Relaxed structures: P-4m2 Ga2AsP(100) [zincblende (110)] on F-43m ZnS(110)

1 cell of Ga2AsP(100) on 1 of ZnS(110), with [010] along [1-10]; the film is strained by −2.9% and −3.4% in the plane and +2.0% along its normal. The learned potential PET-MAD placed the film on the substrate, for up to three pairs of terminations. DFT then relaxed up to 6 Å on each side of the interface, with the rest of the substrate held and the rest of the film rigid, and the same atoms of each slab alone.

The strained slab of P-4m2 Ga2AsP(100) [zincblende (110)] alone (6 As, 12 Ga and 6 P atoms), relaxed in r2SCAN+rVV10:
24
Lattice="3.7975 0 0 0 5.3705 0 0 0 35.84" pbc="T T F"
P 3.788 4.045 6.676
Ga 1.889 2.885 7.246
Ga 3.789 5.075 8.816
As 1.891 1.154 8.887
Ga 1.89 2.516 10.891
P 3.789 3.859 10.863
As 1.889 1.156 12.874
Ga 3.788 5.101 12.873
Ga 1.892 2.501 14.87
P 3.79 3.84 14.868
As 1.889 1.156 16.865
Ga 3.788 5.101 16.864
Ga 1.892 2.501 18.861
P 3.79 3.84 18.859
As 1.889 1.156 20.856
Ga 3.788 5.101 20.856
Ga 1.892 2.501 22.852
P 3.79 3.84 22.851
Ga 3.788 5.121 24.809
As 1.889 1.19 24.881
P 3.787 3.847 26.786
Ga 1.889 2.5 26.965
Ga 3.782 0.158 28.382
As 1.883 1.353 29.149

The interface (6 As, 12 Ga, 6 P, 10 S and 10 Zn atoms), relaxed in r2SCAN+rVV10:
44
Lattice="3.7975 0 0 0 5.3705 0 0 0 56" pbc="T T F"
S 3.796 4.121 7.343
Zn 1.896 3.067 7.908
Zn 0.002 5.366 9.283
S 1.9 1.343 9.385
S 0.001 4.047 11.242
Zn 1.9 2.696 11.291
Zn 0 0 13.162
S 1.899 1.343 13.162
Zn 1.899 2.685 15.06
S 0 4.028 15.06
Zn 0 0 16.959
S 1.899 1.343 16.959
Zn 1.899 2.685 18.858
S 0 4.028 18.858
Zn 0.002 0.01 20.743
S 1.901 1.348 20.766
S 0.004 4.027 22.624
Zn 1.903 2.698 22.67
Zn 0.006 5.324 24.549
S 1.905 1.316 24.56
As 0.008 3.919 26.482
Ga 1.907 2.508 26.607
P 1.907 1.168 28.533
Ga 0.008 5.197 28.516
Ga 1.907 2.43 30.526
As 0.009 3.864 30.522
P 1.908 1.175 32.52
Ga 0.01 5.207 32.522
Ga 1.906 2.436 34.517
As 0.007 3.862 34.517
P 1.908 1.175 36.511
Ga 0.01 5.207 36.513
Ga 1.906 2.436 38.508
As 0.007 3.862 38.509
P 1.908 1.175 40.503
Ga 0.01 5.207 40.505
Ga 1.906 2.436 42.499
As 0.007 3.862 42.5
P 1.906 1.196 44.499
Ga 0.008 5.224 44.478
Ga 1.904 2.419 46.545
As 0.005 3.86 46.474
Ga 0.004 0.216 48.118
P 1.902 1.373 48.681

The strained slab of P-4m2 Ga2AsP(100) [zincblende (110)] alone (6 As, 12 Ga and 6 P atoms), relaxed in r2SCAN+rVV10:
24
Lattice="3.7975 0 0 0 5.3705 0 0 0 35.84" pbc="T T F"
As 0.008 4.052 6.677
Ga 1.907 2.857 7.454
Ga 0.01 5.192 8.866
P 1.909 1.174 9.042
As 0.01 3.89 10.95
Ga 1.909 2.444 11.03
P 1.908 1.169 12.989
Ga 0.01 5.201 12.991
Ga 1.906 2.43 14.986
As 0.007 3.856 14.986
P 1.908 1.169 16.98
Ga 0.01 5.201 16.982
Ga 1.906 2.43 18.977
As 0.007 3.856 18.977
P 1.908 1.169 20.972
Ga 0.01 5.201 20.973
Ga 1.906 2.43 22.968
As 0.007 3.856 22.969
Ga 0.008 5.218 24.947
P 1.906 1.19 24.968
As 0.004 3.854 26.943
Ga 1.904 2.413 27.014
Ga 0.004 0.21 28.587
P 1.902 1.367 29.149
